Relaxed structures from a DFT study of interstitial H near the interface of SiO2 on Si0.75Ge0.25(110) strained to Si

They can include metastable forms and reference structures, such as a clean host or a free molecule. Learned potentials proposed many of the starting structures, and made any amorphous part.

A periodic cell (Ge24H7O73Si128, charge +1), relaxed in r2SCAN:
232
Lattice="10.8886 0 0 0 11.5491 0 -0.1192 0.8476 31.2664" pbc="T T T"
Si 7.754 6.097 0.424
Si 1.527 4.104 0.514
Si 1.49 0.334 0.59
Si 7.961 2.162 0.593
Si 1.466 7.916 0.636
Si 2.912 2.206 0.749
Si 2.856 6.054 0.671
Si 2.727 9.899 0.689
Si 6.64 0.227 0.838
Si 6.664 4.091 0.841
Si 6.661 8.117 0.789
Si 8.097 9.959 0.778
H 9.048 6.198 1.343
Si 9.496 2.195 2.448
Si 0.022 0.307 2.494
Si 0.097 4.056 2.474
Ge 0.098 8.024 2.611
Si 9.537 9.937 2.621
Si 4.025 6.065 2.702
Si 3.991 9.93 2.682
Si 5.365 0.267 2.775
Si 4.046 2.19 2.777
Ge 5.396 4.14 2.82
Si 9.752 6.017 2.822
Ge 5.391 8.012 2.773
Si 1.246 0.281 4.543
Si 8.175 2.196 4.466
Si 1.327 4.155 4.528
Si 6.789 0.303 4.619
Si 2.691 6.06 4.613
Si 8.169 6.053 4.581
Ge 2.683 9.938 4.649
Ge 8.197 9.925 4.607
Ge 2.645 2.192 4.66
Si 6.854 4.117 4.666
Si 1.354 7.977 4.659
Si 6.823 7.981 4.659
Si -0.024 0.257 6.514
Ge 9.475 2.177 6.485
Ge -0.007 4.153 6.512
Si 4.097 6.052 6.515
Si 9.521 6.098 6.517
Si 5.482 0.27 6.575
Ge 4.093 2.211 6.611
Si 5.479 4.15 6.571
Si -0.011 7.999 6.569
Si 5.445 7.984 6.571
Si 4.104 9.918 6.579
Si 9.522 9.905 6.587
Ge 1.353 0.278 8.478
Si 6.808 0.278 8.504
Si 2.711 2.229 8.544
Si 8.139 2.201 8.477
Si 1.348 4.117 8.495
Si 6.786 4.111 8.506
Ge 2.728 6.062 8.481
Ge 8.131 6.073 8.458
Si 1.351 8.009 8.494
Si 6.761 8.019 8.527
Si 2.749 9.888 8.51
Si 8.158 9.909 8.506
Si 9.502 2.199 10.4
Si -0.001 4.097 10.422
Si 4.086 6.097 10.438
Ge 9.557 6.073 10.425
Si 0.028 8.031 10.446
Si 9.524 9.91 10.423
Si -0.026 11.83 10.445
Si 4.022 2.212 10.476
Ge 5.424 4.136 10.468
Si 5.437 7.999 10.479
Si 4.045 9.876 10.477
Ge 5.416 11.827 10.454
Si 8.141 2.204 12.325
Si 2.687 2.199 12.403
Si 1.33 4.114 12.362
Si 6.79 4.105 12.421
Ge 2.686 6.076 12.36
Ge 8.14 6.065 12.402
Si 1.319 8.031 12.419
Si 6.752 8.005 12.435
Si 2.716 9.912 12.423
Ge 8.169 9.91 12.393
Si 1.353 11.817 12.365
Si 6.785 11.846 12.408
Si 4.064 2.184 14.312
Ge 9.527 2.23 14.255
Si 5.432 4.084 14.339
Si 0.014 4.164 14.303
Ge 4.108 6.078 14.338
Si 9.537 6.075 14.322
Si 5.425 11.838 14.327
Si -0.022 7.993 14.363
Si 5.432 8.045 14.392
Si 4.039 9.932 14.392
Si 9.493 9.878 14.38
Ge 0.021 11.794 14.35
Si 1.459 4.111 16.162
Ge 8.085 6.064 16.21
Si 2.779 2.18 16.267
Ge 8.209 2.206 16.271
Si 6.745 4.103 16.276
Si 2.729 6.047 16.267
Si 8.084 9.922 16.264
Si 6.763 11.842 16.256
Si 1.355 11.861 16.337
Ge 1.31 7.985 16.372
Si 6.701 8.031 16.381
Si 2.713 9.936 16.375
Si 0.195 4.207 18.084
Si 9.522 5.951 18.071
Si 4.111 2.193 18.22
Si 9.672 2.336 18.182
Si 5.439 4.122 18.244
Si 4.034 6.006 18.205
Si 9.412 9.981 18.177
Si 5.455 11.815 18.211
Si 5.29 7.961 18.346
Si 10.667 7.988 18.26
Si -0.032 11.821 18.265
Si 4.009 9.988 18.371
H 3.185 2.177 19.392
O 8.614 2.756 19.375
O 8.6 5.511 19.373
O 1.056 4.351 19.5
O 6.441 11.76 19.53
O 6.379 4.121 19.606
O 3.099 6.02 19.559
O 8.524 10.118 19.564
O 0.864 11.593 19.627
O 6.111 7.7 19.771
O 3.134 10.275 19.75
Si 7.96 4.131 19.94
Si 1.918 5.362 20.437
Si 0.284 7.944 20.54
Si 7.424 10.883 20.463
Si 1.787 10.66 20.58
O 1.01 6.565 21.021
O 1.088 9.27 21.017
H 9.847 7.988 21.187
Si 6.106 8.213 21.299
O 6.633 9.743 21.299
O 8.275 4.109 21.499
O 8.088 11.913 21.515
O 2.529 4.547 21.678
O 2.001 11.483 21.942
O 4.625 8.222 21.972
O 6.995 7.231 22.253
O 3.132 2.131 22.574
O 4.981 4.019 22.592
Si 3.385 3.719 22.739
Si 8.751 4.611 22.936
Si 7.714 0.855 23.009
O 6.613 2.029 23.023
O 9.204 6.176 22.969
Si 2.119 1.008 23.14
O 10.006 3.749 23.447
Si 8.116 7.291 23.432
O 0.737 1.71 23.612
Si 6.109 3.439 23.615
Si 4.443 8.349 23.577
O 8.425 8.883 23.637
O 9.053 1.306 23.765
O 7.407 4.384 23.836
O 7.042 11.184 23.796
O 3.202 9.294 23.953
Si 10.243 2.311 24.157
O 4.115 6.879 24.197
O 5.819 8.938 24.215
O 2.952 4.068 24.273
Si 7.231 9.718 24.394
O 2.711 11.806 24.453
H 0.384 9.243 24.641
O 0.783 10.103 24.786
Si 2.383 10.292 24.931
O 7.828 6.848 24.985
O 5.366 3.306 25.062
Si 3.912 3.825 25.563
Si 3.603 6.72 25.729
O 10.165 2.55 25.771
O 1.998 6.979 25.831
O 7.568 9.906 25.968
O 10.28 7.171 26.112
Si 8.804 6.482 26.22
O 9.078 4.892 26.315
O 4.003 5.264 26.314
O 3.282 2.711 26.537
O 2.838 10.05 26.476
H 6.671 12.258 26.469
O 4.357 7.877 26.561
Si 9.479 3.447 26.924
Si 0.8 7.047 26.909
Si 6.753 10.891 26.98
O 5.285 10.295 27.207
Si 4.037 9.303 27.253
O 8.062 7.054 27.536
O 8.138 2.799 27.583
O 1.371 1.322 27.776
Si 2.648 2.291 27.944
O 0.884 5.765 27.869
O 1.003 8.305 27.893
O 10.468 3.6 28.206
O 7.468 10.887 28.438
O 9.861 12.04 28.522
O 2.168 3.631 28.733
O 9.673 9.432 28.702
Si 0.789 4.474 28.808
O 7.278 4.949 28.829
O 3.779 8.914 28.816
O 3.716 1.476 28.858
Si 7.438 3.355 28.929
Si 7.316 6.545 28.85
Si 0.533 12.137 28.939
O 5.938 2.787 29.047
O 5.827 7.157 29.002
Si 0.349 9.193 29.049
O 1.102 10.627 29.126
Si 8.929 10.825 29.065
Si 4.707 8.023 29.795
Si 4.802 2.044 29.905
O 8.197 6.994 30.159
O 8.311 2.976 30.263
O 0.646 1.345 30.375
O 0.544 4.888 30.363
O 0.455 8.535 30.529
O 3.772 7.008 30.647
O 8.878 10.931 30.679
O 5.516 0.891 30.789
O 5.489 9.038 30.792
H 3.556 10.749 30.82
O 4.031 3.054 30.913
H 5.583 5.026 30.979

A periodic cell (Ge24H7O73Si128, charge +1), relaxed in r2SCAN:
232
Lattice="10.8886 0 0 0 11.5491 0 -0.1192 0.8476 31.2664" pbc="T T T"
Si 1.491 4.069 0.533
Si 1.507 0.321 0.585
Si 7.956 2.11 0.626
Si 7.986 5.937 0.627
Si 1.465 7.886 0.615
Si 2.839 6.004 0.659
Si 2.722 9.87 0.671
Si 6.574 0.218 0.848
Si 2.908 2.195 0.757
Si 6.663 4.042 0.827
H 7.689 8.722 0.799
Si 8.27 10.204 0.812
Si 6.496 7.687 0.921
Si 0.064 0.332 2.513
Si 9.499 2.187 2.462
Si 0.022 4.104 2.452
Si 9.497 6.009 2.469
Ge 0.035 7.928 2.546
Si 3.992 6.014 2.707
Si 3.944 9.92 2.683
Si 9.631 9.945 2.665
Si 5.331 0.239 2.796
Si 4.03 2.176 2.786
Ge 5.401 4.108 2.812
Ge 5.311 8 2.882
Si 8.162 2.183 4.468
Si 1.273 4.142 4.497
Si 8.199 6.025 4.494
Si 1.253 0.279 4.566
Si 6.784 0.283 4.618
Si 2.654 6.027 4.613
Si 1.293 7.93 4.609
Ge 2.632 9.895 4.646
Ge 8.185 9.902 4.594
Ge 2.626 2.201 4.663
Si 6.853 4.114 4.661
Si 6.836 7.933 4.683
Si 10.847 0.241 6.518
Ge 9.459 2.161 6.489
Ge 10.862 4.139 6.502
Si 4.081 6.034 6.507
Si 9.493 6.078 6.471
Si 10.858 7.969 6.55
Si 5.456 0.248 6.564
Ge 4.084 2.204 6.605
Si 5.474 4.138 6.563
Si 5.436 7.964 6.58
Si 4.081 9.889 6.565
Si 9.511 9.882 6.58
Ge 8.124 6.054 8.431
Ge 1.344 0.26 8.478
Si 6.788 0.256 8.494
Si 2.7 2.212 8.539
Si 8.12 2.182 8.475
Si 1.334 4.1 8.484
Si 6.774 4.097 8.502
Ge 2.717 6.043 8.477
Si 1.336 7.987 8.477
Si 6.75 7.997 8.533
Si 2.736 9.866 8.503
Si 8.144 9.89 8.499
Si 9.489 2.181 10.398
Si -0.012 4.079 10.414
Si 4.075 6.078 10.435
Ge 9.545 6.055 10.406
Si 0.018 8.012 10.434
Si 9.514 9.893 10.416
Si -0.035 11.813 10.445
Ge 5.403 11.808 10.45
Si 4.011 2.195 10.472
Ge 5.415 4.118 10.466
Si 5.427 7.98 10.484
Si 4.034 9.856 10.473
Si 8.134 2.186 12.327
Si 2.679 2.182 12.402
Si 1.32 4.096 12.356
Si 6.783 4.088 12.419
Ge 8.134 6.048 12.39
Ge 2.676 6.059 12.359
Si 1.309 8.014 12.411
Si 6.745 7.987 12.439
Si 2.707 9.895 12.422
Ge 8.162 9.893 12.389
Si 1.344 11.8 12.366
Si 6.777 11.829 12.404
Si 4.058 2.167 14.311
Ge 9.52 2.213 14.26
Si 0.008 4.147 14.301
Si 5.426 4.068 14.339
Ge 4.102 6.062 14.336
Si 9.531 6.059 14.312
Si 5.419 11.821 14.326
Si -0.027 7.976 14.359
Si 5.427 8.03 14.399
Si 4.033 9.916 14.392
Si 9.488 9.862 14.377
Ge 0.016 11.778 14.356
Si 1.458 4.096 16.159
Ge 8.08 6.052 16.201
Si 2.778 2.164 16.269
Ge 8.201 2.191 16.279
Si 6.741 4.089 16.277
Si 2.73 6.032 16.269
Si 8.081 9.907 16.263
Si 1.353 11.846 16.345
Si 6.756 11.824 16.258
Ge 1.309 7.97 16.367
Si 6.696 8.017 16.392
Si 2.712 9.92 16.38
Si 0.189 4.194 18.076
Si 9.521 5.942 18.058
Si 4.112 2.178 18.223
Si 9.667 2.325 18.189
Si 4.035 5.991 18.21
Si 9.414 9.967 18.174
Si 5.452 11.796 18.217
Si 5.441 4.108 18.25
Si 10.671 7.975 18.258
Si -0.034 11.81 18.275
Si 5.293 7.944 18.37
Si 4.005 9.971 18.384
H 3.184 2.163 19.394
O 8.624 2.756 19.394
O 8.593 5.512 19.356
O 1.046 4.34 19.494
O 6.441 11.738 19.535
O 6.383 4.109 19.612
O 3.093 6.005 19.561
O 8.521 10.094 19.56
O 0.856 11.583 19.643
O 6.104 7.68 19.803
O 3.126 10.265 19.761
Si 7.965 4.135 19.943
Si 1.911 5.345 20.433
Si 0.281 7.928 20.541
Si 7.43 10.864 20.463
Si 1.78 10.647 20.593
O 1.006 6.548 21.024
O 1.08 9.256 21.025
H 9.842 7.965 21.185
Si 6.108 8.204 21.327
O 6.65 9.728 21.315
O 8.29 4.147 21.5
O 8.104 11.896 21.507
O 2.519 4.515 21.667
O 4.623 8.239 21.995
O 1.994 11.466 21.961
O 6.979 7.23 22.31
O 3.142 2.111 22.594
O 4.981 4.009 22.572
Si 3.387 3.703 22.73
Si 7.725 0.853 22.994
O 6.634 2.036 22.989
Si 8.753 4.623 22.95
O 9.195 6.189 23.03
Si 2.121 0.992 23.158
O 10.005 3.749 23.453
Si 8.095 7.291 23.497
O 0.745 1.71 23.627
Si 6.114 3.435 23.592
Si 4.44 8.358 23.599
O 8.411 8.884 23.686
O 9.064 1.3 23.753
O 7.401 4.389 23.834
O 7.041 11.197 23.795
O 3.183 9.28 23.98
Si 10.245 2.31 24.159
O 4.131 6.88 24.21
O 2.961 4.077 24.261
O 5.802 8.968 24.25
Si 7.22 9.741 24.419
O 2.708 11.792 24.478
H 0.386 9.241 24.674
O 0.785 10.091 24.869
O 5.372 3.287 25.038
Si 2.388 10.281 24.973
O 7.809 6.858 25.057
Si 3.926 3.82 25.544
Si 3.621 6.708 25.74
O 10.153 2.54 25.772
O 2.016 6.965 25.849
O 7.559 9.953 25.991
O 10.289 7.146 26.106
O 9.064 4.878 26.332
O 4.025 5.249 26.311
Si 8.809 6.473 26.272
H 6.577 0.726 26.478
O 3.295 2.704 26.511
O 2.878 10.038 26.509
O 4.381 7.853 26.582
Si 9.479 3.436 26.933
Si 0.804 7.044 26.911
Si 6.734 10.922 27.007
Si 4.061 9.268 27.293
O 5.308 10.259 27.298
O 8.148 2.785 27.612
O 8.149 7.032 27.641
O 1.406 1.322 27.762
Si 2.672 2.304 27.926
O 0.882 5.784 27.899
O 0.984 8.329 27.864
O 10.488 3.589 28.197
O 7.485 10.976 28.448
O 9.901 12.074 28.482
O 2.188 3.643 28.711
O 9.663 9.472 28.722
O 3.747 1.495 28.835
Si 0.799 4.47 28.809
O 3.812 8.838 28.85
Si 0.568 12.147 28.926
Si 7.482 3.331 28.98
O 7.425 4.933 28.957
Si 7.429 6.533 28.983
Si 0.345 9.204 29.037
Si 8.954 10.889 29.043
O 5.954 2.832 29.076
O 5.908 7.102 29.065
O 1.114 10.63 29.118
Si 4.724 7.914 29.812
Si 4.81 2.064 29.9
O 8.326 2.858 30.302
O 8.292 6.996 30.299
O 0.668 1.345 30.367
O 0.538 4.852 30.365
O 0.464 8.522 30.5
O 3.764 6.897 30.63
O 8.929 11.039 30.666
O 5.511 0.883 30.767
H 3.572 10.729 30.819
O 4.026 3.048 30.919
O 5.469 8.895 30.89
H 5.592 4.982 30.964

A periodic cell (Ge24H7O73Si128, charge -1), relaxed in r2SCAN:
232
Lattice="10.8886 0 0 0 11.5491 0 -0.1192 0.8476 31.2664" pbc="T T T"
H 0.006 8.812 0.165
Si 1.278 8.014 0.417
Si 1.53 0.308 0.637
Si 1.506 4.142 0.566
Si 7.928 2.174 0.691
Si 7.985 6.101 0.653
Si 2.762 6.152 0.669
Si 2.722 9.852 0.749
Si 2.875 2.234 0.796
Si 8.076 9.954 0.85
Si 6.619 0.229 0.897
Si 6.691 4.161 0.87
Si 6.716 8.05 0.852
Si 0.005 0.293 2.508
Si 9.507 2.205 2.488
Si 0.011 4.136 2.472
Si 9.523 6.067 2.497
Ge 0.12 7.945 2.616
Si 9.576 9.886 2.644
Si 3.961 6.09 2.704
Si 3.98 9.905 2.722
Si 5.321 0.261 2.816
Si 4.032 2.203 2.806
Ge 5.36 4.169 2.815
Ge 5.385 7.997 2.802
Si 1.236 0.266 4.549
Si 8.145 2.207 4.476
Si 1.28 4.171 4.505
Si 8.198 6.052 4.503
Si 6.78 0.296 4.634
Si 2.667 6.056 4.641
Ge 8.186 9.911 4.601
Ge 2.599 2.205 4.662
Si 6.836 4.147 4.659
Si 1.286 7.931 4.696
Si 6.822 7.953 4.676
Ge 2.634 9.889 4.666
Si 10.839 0.251 6.512
Ge 9.456 2.18 6.488
Ge 10.86 4.16 6.507
Si 4.085 6.043 6.526
Si 9.487 6.095 6.483
Si 5.452 0.263 6.577
Ge 4.068 2.213 6.604
Si 5.468 4.145 6.57
Si 5.431 7.978 6.578
Si 10.851 7.986 6.611
Si 4.076 9.904 6.581
Si 9.5 9.895 6.592
Ge 8.114 6.064 8.437
Ge 1.335 0.272 8.475
Si 6.784 0.272 8.506
Si 2.693 2.225 8.544
Si 8.123 2.192 8.48
Si 1.327 4.112 8.491
Si 6.77 4.101 8.508
Ge 2.711 6.056 8.488
Si 1.328 8 8.521
Si 6.742 8.01 8.534
Si 2.73 9.879 8.517
Si 8.138 9.904 8.51
Si 9.485 2.19 10.403
Si -0.018 4.09 10.421
Si 4.069 6.088 10.442
Ge 9.535 6.065 10.412
Si 9.507 9.903 10.425
Si -0.039 11.822 10.446
Si 4.002 2.205 10.479
Ge 5.409 4.127 10.471
Si 0.01 8.02 10.467
Si 5.422 7.991 10.488
Si 4.027 9.867 10.484
Ge 5.397 11.82 10.459
Si 8.126 2.195 12.328
Si 2.671 2.191 12.409
Si 1.311 4.105 12.364
Si 6.774 4.096 12.426
Ge 2.671 6.067 12.364
Ge 8.128 6.054 12.398
Si 1.301 8.021 12.435
Si 6.737 7.995 12.443
Si 2.701 9.902 12.433
Ge 8.155 9.902 12.394
Si 1.338 11.808 12.368
Si 6.768 11.838 12.414
Si 4.049 2.174 14.319
Ge 9.512 2.22 14.257
Si 5.42 4.073 14.346
Si 0.002 4.154 14.309
Ge 4.094 6.067 14.339
Si 9.521 6.065 14.324
Si 5.412 11.829 14.336
Si -0.035 7.981 14.377
Si 5.42 8.034 14.402
Si 4.026 9.922 14.401
Si 9.48 9.868 14.381
Ge 0.009 11.784 14.355
Si 1.449 4.098 16.169
Ge 8.07 6.053 16.215
Si 2.774 2.168 16.279
Ge 8.194 2.197 16.273
Si 6.728 4.093 16.288
Si 2.722 6.032 16.27
Si 8.072 9.911 16.262
Si 6.749 11.83 16.267
Si 1.346 11.85 16.343
Ge 1.303 7.971 16.38
Si 6.686 8.021 16.395
Si 2.705 9.926 16.388
Si 0.184 4.192 18.087
Si 9.51 5.936 18.07
Si 4.107 2.181 18.235
Si 9.657 2.323 18.179
Si 4.02 5.999 18.209
Si 9.408 9.962 18.163
Si 5.453 11.801 18.228
Si 5.431 4.115 18.263
Si 10.659 7.97 18.261
Si -0.044 11.81 18.264
Si 5.278 7.952 18.365
Si 3.995 9.982 18.39
H 3.183 2.162 19.408
O 8.598 2.743 19.373
O 8.592 5.501 19.377
O 1.043 4.335 19.507
O 6.441 11.735 19.549
O 6.374 4.116 19.627
O 3.068 6.03 19.553
O 8.519 10.085 19.551
O 0.843 11.585 19.635
O 6.082 7.677 19.798
O 3.12 10.282 19.769
Si 7.958 4.12 19.948
Si 1.898 5.36 20.436
Si 0.254 7.931 20.545
Si 7.436 10.852 20.464
Si 1.762 10.65 20.59
O 0.976 6.549 21.022
O 1.07 9.253 21.006
H 9.819 7.977 21.193
Si 6.095 8.195 21.326
O 6.656 9.713 21.307
O 8.306 4.09 21.499
O 8.13 11.873 21.506
O 2.53 4.563 21.675
O 4.617 8.264 21.999
O 1.947 11.463 21.962
O 6.957 7.191 22.281
O 3.084 2.127 22.506
O 4.978 3.973 22.556
Si 3.379 3.702 22.716
Si 7.737 0.825 22.994
O 6.634 1.997 22.958
Si 8.747 4.584 22.953
O 9.175 6.15 23.003
Si 2.111 1.004 23.141
O 10.001 3.725 23.471
Si 8.08 7.255 23.469
Si 6.106 3.387 23.577
Si 4.449 8.365 23.612
O 8.416 8.843 23.606
O 0.742 1.695 23.668
O 9.062 1.283 23.765
O 7.386 4.347 23.818
O 7.051 11.162 23.777
O 3.22 9.312 24.012
Si 10.237 2.294 24.2
O 4.129 6.873 24.176
O 5.833 8.938 24.25
O 2.966 4.028 24.255
Si 7.261 9.7 24.388
O 2.791 11.829 24.419
O 0.865 10.162 24.95
O 5.363 3.208 25.013
O 7.762 6.837 25.022
Si 2.47 10.35 25.012
Si 3.935 3.773 25.542
Si 3.595 6.655 25.696
O 1.977 6.779 25.743
H 0.457 9.662 25.662
O 10.122 2.532 25.804
O 7.7 9.891 25.929
O 10.242 7.021 26.015
O 8.932 4.826 26.301
O 4.083 5.218 26.26
Si 8.744 6.431 26.255
O 3.292 2.69 26.526
O 3.006 10.145 26.526
O 4.275 7.824 26.559
H 6.751 12.179 26.554
Si 0.774 7.026 26.792
Si 9.444 3.442 26.966
Si 6.882 10.796 27.014
O 5.449 10.124 27.199
Si 4.12 9.255 27.293
O 0.942 8.494 27.443
O 8.128 7.035 27.621
O 8.166 2.755 27.694
O 1.367 1.407 27.794
Si 2.651 2.363 27.962
O 0.859 5.948 27.979
O 10.491 3.715 28.167
O 7.603 10.729 28.445
O 9.929 11.975 28.557
O 2.185 3.755 28.656
Si 0.796 4.58 28.825
O 3.869 8.873 28.843
O 3.72 1.565 28.882
O 7.421 4.953 28.924
Si 0.557 9.16 28.875
O 9.831 9.38 28.879
Si 0.607 12.115 28.944
Si 7.472 3.356 29.037
Si 7.43 6.555 29.002
O 1.247 10.628 28.972
O 5.939 2.869 29.11
O 5.912 7.127 29.09
Si 9.029 10.76 29.159
Si 4.768 7.987 29.874
Si 4.797 2.112 29.96
O 1.088 8.239 30.071
O 8.314 6.997 30.299
O 0.72 1.278 30.392
O 8.315 2.928 30.363
O 0.544 4.878 30.39
O 3.797 7.012 30.719
O 8.814 11.002 30.727
O 5.516 0.945 30.817
O 5.552 9.018 30.843
H 3.587 10.772 30.907
O 3.996 3.106 30.951
H 5.626 5.048 30.995

A periodic cell (Ge24H7O73Si128, charge -1), relaxed in r2SCAN:
232
Lattice="10.8886 0 0 0 11.5491 0 -0.1192 0.8476 31.2664" pbc="T T T"
Si 7.977 6.043 0.535
Si 1.489 0.343 0.627
Si 7.931 2.173 0.626
Si 1.499 4.108 0.573
Si 2.873 6.039 0.671
Si 1.492 7.912 0.658
Si 2.732 9.905 0.703
Si 2.898 2.22 0.768
Si 6.662 4.13 0.81
Si 6.769 8.001 0.849
Si 8.096 9.92 0.819
Si 6.656 0.205 0.851
Si 9.521 2.28 2.435
Si 10.854 4.266 2.445
Si -0.003 0.358 2.504
Si 9.308 6.294 2.455
H 8.23 7.613 2.472
Ge 0.061 8.006 2.571
Si 9.572 9.963 2.615
Si 4.028 6.058 2.711
Si 4.001 9.908 2.689
Si 5.357 0.258 2.776
Si 4.054 2.193 2.782
Ge 5.412 4.137 2.806
Ge 5.405 7.991 2.775
Si 8.17 2.2 4.441
Si 1.246 0.296 4.529
Si 1.272 4.172 4.45
Si 8.191 6.032 4.548
Si 6.799 0.29 4.608
Ge 2.617 2.226 4.641
Si 2.667 6.045 4.602
Si 1.317 7.954 4.612
Ge 2.649 9.921 4.631
Ge 8.191 9.896 4.581
Si 6.857 4.122 4.67
Si 6.823 7.94 4.663
Si 10.854 0.249 6.498
Ge 9.471 2.175 6.464
Ge -0.005 4.149 6.479
Si 4.085 6.05 6.498
Si 9.501 6.076 6.489
Si 10.86 7.978 6.544
Si 5.464 0.266 6.553
Ge 4.075 2.209 6.591
Si 5.465 4.144 6.556
Si 5.432 7.986 6.561
Si 4.082 9.912 6.561
Si 9.513 9.893 6.566
Ge 8.126 6.068 8.438
Ge 1.34 0.27 8.466
Si 6.796 0.269 8.482
Si 2.703 2.217 8.531
Si 8.13 2.194 8.456
Si 1.338 4.105 8.472
Si 6.778 4.106 8.488
Ge 2.718 6.051 8.465
Si 1.337 7.997 8.47
Si 6.747 8.011 8.517
Si 2.735 9.879 8.496
Si 8.15 9.9 8.488
Si 9.489 2.19 10.386
Si -0.01 4.088 10.403
Si 4.077 6.086 10.422
Ge 9.543 6.064 10.409
Si 0.02 8.02 10.429
Si 9.514 9.9 10.408
Si -0.036 11.821 10.433
Ge 5.409 11.815 10.438
Si 4.013 2.2 10.464
Ge 5.418 4.124 10.453
Si 5.432 7.988 10.473
Si 4.036 9.863 10.464
Si 8.133 2.192 12.315
Si 1.319 4.101 12.348
Ge 2.679 6.064 12.348
Si 2.681 2.187 12.395
Si 6.781 4.094 12.411
Ge 8.137 6.052 12.394
Si 1.309 8.02 12.406
Si 6.744 7.991 12.432
Si 2.71 9.9 12.415
Ge 8.163 9.897 12.382
Si 1.344 11.805 12.355
Si 6.776 11.833 12.396
Ge 9.521 2.216 14.246
Si 4.056 2.169 14.306
Si 5.426 4.071 14.332
Si 0.01 4.15 14.297
Ge 4.099 6.064 14.33
Si 9.529 6.061 14.318
Ge 0.017 11.779 14.345
Si 5.422 11.824 14.321
Si -0.027 7.979 14.355
Si 5.428 8.031 14.392
Si 4.033 9.918 14.387
Si 9.486 9.864 14.373
Si 1.455 4.096 16.159
Ge 8.082 6.051 16.212
Si 2.777 2.165 16.265
Ge 8.206 2.191 16.267
Si 6.741 4.088 16.269
Si 2.728 6.032 16.266
Si 8.082 9.906 16.264
Si 1.351 11.846 16.336
Si 6.758 11.825 16.253
Ge 1.306 7.97 16.365
Si 6.693 8.016 16.387
Si 2.712 9.921 16.376
Si 0.193 4.19 18.08
Si 9.518 5.934 18.071
Si 4.112 2.177 18.216
Si 9.668 2.32 18.179
Si 5.443 4.106 18.237
Si 4.033 5.987 18.204
Si 9.41 9.966 18.175
Si 5.456 11.797 18.21
Si 10.667 7.97 18.257
Si -0.032 11.806 18.264
Si 5.288 7.943 18.359
Si 4.006 9.973 18.376
H 3.194 2.164 19.396
O 8.621 2.742 19.386
O 8.609 5.496 19.384
O 1.05 4.331 19.502
O 6.439 11.739 19.535
O 6.383 4.107 19.602
O 3.105 5.987 19.567
O 8.527 10.103 19.569
O 0.858 11.58 19.634
O 6.102 7.674 19.791
O 3.135 10.271 19.76
Si 7.962 4.116 19.945
Si 1.917 5.337 20.439
Si 0.285 7.924 20.536
Si 7.424 10.864 20.467
Si 1.782 10.646 20.585
O 1.014 6.546 21.019
O 1.089 9.251 21.011
H 9.852 7.964 21.191
Si 6.112 8.189 21.319
O 6.637 9.721 21.302
O 8.263 4.095 21.507
O 8.085 11.896 21.519
O 2.519 4.518 21.684
O 4.636 8.202 22.001
O 1.987 11.463 21.953
O 7.007 7.211 22.27
O 3.116 2.105 22.592
O 4.971 3.986 22.591
Si 3.375 3.694 22.752
Si 8.741 4.588 22.949
Si 7.71 0.83 23.017
O 6.614 2.008 23.03
O 9.204 6.148 22.983
Si 2.106 0.979 23.162
O 9.988 3.711 23.45
Si 8.126 7.27 23.458
O 0.725 1.683 23.633
Si 6.099 3.415 23.622
Si 4.461 8.327 23.611
O 8.44 8.864 23.637
O 9.049 1.27 23.779
O 7.391 4.368 23.841
O 7.031 11.152 23.786
O 3.232 9.287 23.983
Si 10.23 2.284 24.184
O 4.123 6.858 24.223
O 5.847 8.902 24.236
O 2.948 4.054 24.281
Si 7.251 9.697 24.408
O 2.704 11.777 24.468
O 0.803 10.074 24.808
H 0.371 9.224 24.915
O 7.85 6.838 25.012
Si 2.4 10.264 24.975
O 5.352 3.278 25.062
Si 3.902 3.8 25.579
O 10.149 2.53 25.788
Si 3.615 6.702 25.762
O 2.012 6.965 25.856
O 7.619 9.905 25.966
O 10.302 7.161 26.114
O 9.099 4.877 26.315
O 4.007 5.237 26.326
Si 8.824 6.47 26.259
O 3.268 2.68 26.533
O 2.864 10.016 26.51
H 6.723 12.248 26.466
O 4.38 7.852 26.585
Si 0.811 7.034 26.938
Si 9.477 3.435 26.956
Si 6.792 10.883 26.985
O 5.317 10.287 27.142
Si 4.083 9.283 27.288
O 8.135 2.792 27.602
O 8.112 7.037 27.582
O 1.366 1.314 27.787
O 0.881 5.751 27.886
O 1.01 8.307 27.897
Si 2.648 2.275 27.961
O 10.479 3.588 28.218
O 7.483 10.867 28.442
O 9.865 12.03 28.539
O 2.178 3.63 28.719
O 9.686 9.428 28.718
Si 0.796 4.463 28.841
O 7.277 4.94 28.81
O 3.871 8.921 28.848
O 3.726 1.461 28.854
Si 7.396 6.533 28.935
O 5.92 2.787 29.035
Si 7.425 3.351 28.956
Si 0.536 12.131 28.965
O 5.923 7.192 29.065
Si 0.361 9.188 29.073
O 1.114 10.623 29.121
Si 8.937 10.816 29.101
Si 4.801 2.038 29.92
Si 4.783 8.031 29.869
O 8.348 6.885 30.201
O 8.288 2.962 30.281
O 0.659 1.343 30.389
O 0.553 4.872 30.38
O 0.488 8.526 30.536
O 3.798 7.002 30.645
O 8.871 10.929 30.7
O 5.534 0.892 30.787
H 3.56 10.792 30.832
O 4.004 3.037 30.908
O 5.524 9.037 30.88
H 5.539 4.993 30.983
